Relaxed structures: P-3m1 MgBr2(0001) on Pmc21 ScAlN2(010) [wurtzite (10-10)]

5 cells of MgBr2(0001) on 4 of ScAlN2(010), with [1-100] along [100]; the film is strained by +3.2% and +0.3% in the plane and −0.7% along its normal. The learned potential PET-MAD placed the film on the substrate, for up to three pairs of terminations. DFT then relaxed up to 6 Å on each side of the interface, with the rest of the substrate held and the rest of the film rigid, and the same atoms of each slab alone.

The interface (32 Al, 30 Br, 15 Mg, 64 N and 32 Sc atoms), relaxed in r2SCAN+rVV10:
173
Lattice="-6.6435 0 0 -3.3217 -9.8678 0 0 0 53.76" pbc="T T F"
Sc -6.649 -4.965 7.138
Sc -3.327 -4.965 7.138
Sc -6.649 -0.031 7.138
Sc -3.327 -0.031 7.138
N -6.65 -7.006 7.163
N -3.328 -7.006 7.163
N -6.65 -2.072 7.163
N -3.328 -2.072 7.163
Al -8.311 -7.435 8
Al -4.989 -7.435 8
Al -4.989 -2.501 8
Al -1.668 -2.501 8
N -8.311 -9.357 8.145
N -4.989 -9.357 8.145
N -4.989 -4.423 8.145
N -1.667 -4.423 8.145
N -8.31 -6.898 9.814
N -4.988 -6.898 9.814
N -4.988 -1.964 9.814
N -1.666 -1.964 9.814
Al -8.309 -5.023 9.934
Al -4.988 -5.023 9.934
Al -4.988 -0.09 9.934
Al -1.666 -0.09 9.934
N -6.648 -9.559 10.839
N -3.326 -9.559 10.839
N -6.648 -4.625 10.839
N -3.326 -4.625 10.839
Sc -6.647 -7.395 10.886
Sc -3.325 -7.395 10.886
Sc -6.647 -2.461 10.886
Sc -3.325 -2.461 10.886
Sc -6.644 -9.865 12.956
Sc -3.322 -9.865 12.956
N -6.644 -7.093 13.003
N -3.322 -7.093 13.003
Sc -6.644 -4.931 12.956
Sc -3.322 -4.931 12.956
N -6.644 -2.159 13.003
N -3.322 -2.159 13.003
Al -8.304 -7.493 13.931
Al -4.983 -7.493 13.931
Al -4.983 -2.559 13.931
Al -1.661 -2.559 13.931
N -8.304 -9.371 14.05
N -4.983 -9.371 14.05
N -4.983 -4.437 14.05
N -1.661 -4.437 14.05
N -8.304 -6.904 15.702
N -4.983 -6.904 15.702
N -4.983 -1.97 15.702
N -1.661 -1.97 15.702
Al -8.304 -5.026 15.821
Al -4.983 -5.026 15.821
Al -4.983 -0.092 15.821
Al -1.661 -0.092 15.821
N -6.644 -9.56 16.748
N -3.322 -9.56 16.748
N -6.644 -4.626 16.748
N -3.322 -4.626 16.748
Sc -6.644 -7.398 16.796
Sc -3.322 -7.398 16.796
Sc -6.644 -2.464 16.796
Sc -3.322 -2.464 16.796
Sc -6.644 -9.865 18.871
Sc -3.322 -9.865 18.871
N -6.644 -7.093 18.919
N -3.322 -7.093 18.919
Sc -6.644 -4.931 18.871
Sc -3.322 -4.931 18.871
N -6.644 -2.159 18.919
N -3.322 -2.159 18.919
Al -8.304 -7.493 19.846
Al -4.983 -7.493 19.846
Al -4.983 -2.559 19.846
Al -1.661 -2.559 19.846
N -8.304 -9.371 19.965
N -4.983 -9.371 19.965
N -4.983 -4.437 19.965
N -1.661 -4.437 19.965
N -8.304 -6.904 21.617
N -4.983 -6.904 21.617
N -4.983 -1.97 21.617
N -1.661 -1.97 21.617
Al -8.304 -5.026 21.736
Al -4.983 -5.026 21.736
Al -4.983 -0.092 21.736
Al -1.661 -0.092 21.736
N -6.644 -9.56 22.664
N -3.322 -9.56 22.664
Sc -6.644 -7.398 22.711
Sc -3.322 -7.398 22.711
N -6.644 -4.626 22.664
N -3.322 -4.626 22.664
Sc -6.644 -2.464 22.711
Sc -3.322 -2.464 22.711
Sc -6.643 -9.865 24.782
Sc -3.323 -9.865 24.782
N -6.643 -7.09 24.829
N -3.324 -7.089 24.829
Sc -6.644 -4.931 24.782
Sc -3.322 -4.931 24.782
N -6.645 -2.156 24.83
N -3.322 -2.155 24.83
Al -8.305 -7.498 25.734
Al -4.983 -7.497 25.745
Al -4.983 -2.564 25.739
Al -1.662 -2.562 25.743
N -8.305 -9.373 25.852
N -4.983 -9.373 25.856
N -4.983 -4.44 25.854
N -1.661 -4.437 25.854
N -8.306 -6.899 27.522
N -4.982 -6.903 27.542
N -4.984 -1.969 27.53
N -1.662 -1.969 27.54
Al -8.305 -4.977 27.664
Al -4.983 -4.984 27.663
Al -4.983 -0.049 27.662
Al -1.661 -0.047 27.665
N -6.647 -9.473 28.503
N -3.319 -9.474 28.506
N -6.642 -4.541 28.504
N -3.323 -4.54 28.506
Sc -6.656 -7.433 28.553
Sc -3.311 -7.433 28.555
Sc -6.641 -2.5 28.56
Sc -3.328 -2.5 28.561
Br -8.279 -7.424 31.314
Br -4.952 -1.589 31.31
Br -4.979 -9.404 31.435
Br -4.968 -5.549 31.389
Br -1.639 -3.414 31.363
Mg -9.416 -9.432 32.801
Mg -2.763 -5.458 32.811
Mg -6.055 -3.527 32.832
Mg -6.011 -7.457 32.929
Mg -2.713 -1.506 32.896
Br -7.221 -9.426 34.315
Br -7.195 -5.469 34.307
Br -3.845 -3.504 34.316
Br -7.122 -1.536 34.334
Br -3.783 -7.444 34.353
Br -4.901 -9.418 37.562
Br -8.223 -7.444 37.562
Br -4.901 -5.471 37.562
Br -1.58 -3.497 37.562
Br -4.901 -1.524 37.562
Mg -9.33 -9.418 39.038
Mg -6.008 -7.444 39.038
Mg -2.686 -5.471 39.038
Mg -6.008 -3.497 39.038
Mg -2.686 -1.523 39.038
Br -7.116 -9.418 40.513
Br -3.794 -7.444 40.513
Br -7.116 -5.471 40.513
Br -3.794 -3.497 40.513
Br -7.116 -1.524 40.513
Br -4.887 -9.421 43.75
Br -8.209 -7.448 43.75
Br -4.887 -5.474 43.75
Br -1.565 -3.501 43.75
Br -4.887 -1.527 43.75
Mg -9.316 -9.422 45.225
Mg -5.994 -7.449 45.225
Mg -2.672 -5.475 45.225
Mg -5.994 -3.502 45.225
Mg -2.672 -1.528 45.225
Br -7.096 -9.421 46.708
Br -3.774 -7.448 46.708
Br -7.096 -5.474 46.708
Br -3.774 -3.501 46.708
Br -7.096 -1.527 46.708

The strained slab of P-3m1 MgBr2(0001) alone (30 Br and 15 Mg atoms), relaxed in r2SCAN+rVV10:
45
Lattice="-6.6435 0 0 -3.3217 -9.8678 0 0 0 28.8" pbc="T T F"
Br -4.949 -9.419 6.732
Br -8.272 -7.445 6.73
Br -4.949 -5.473 6.731
Br -1.626 -3.499 6.733
Br -4.949 -1.525 6.732
Mg -9.376 -9.415 8.214
Mg -6.055 -7.442 8.215
Mg -2.733 -5.469 8.215
Mg -6.053 -3.495 8.214
Mg -2.733 -1.522 8.216
Br -7.158 -9.419 9.687
Br -3.836 -7.446 9.685
Br -7.158 -5.471 9.686
Br -3.835 -3.499 9.688
Br -0.513 -1.525 9.685
Br -4.918 -9.42 12.924
Br -8.24 -7.447 12.924
Br -4.918 -5.473 12.924
Br -1.596 -3.499 12.924
Br -4.918 -1.526 12.924
Mg -9.347 -9.42 14.4
Mg -6.025 -7.446 14.4
Mg -2.703 -5.473 14.4
Mg -6.025 -3.499 14.4
Mg -2.703 -1.526 14.4
Br -7.132 -9.42 15.875
Br -3.811 -7.447 15.875
Br -7.132 -5.473 15.875
Br -3.811 -3.499 15.875
Br -7.132 -1.526 15.875
Br -4.904 -9.424 19.112
Br -8.226 -7.45 19.112
Br -4.904 -5.476 19.112
Br -1.582 -3.503 19.112
Br -4.904 -1.529 19.112
Mg -9.332 -9.425 20.586
Mg -6.011 -7.451 20.586
Mg -2.689 -5.477 20.586
Mg -6.011 -3.504 20.586
Mg -2.689 -1.53 20.586
Br -7.113 -9.424 22.07
Br -3.791 -7.45 22.07
Br -7.113 -5.477 22.07
Br -3.791 -3.503 22.07
Br -7.113 -1.53 22.07
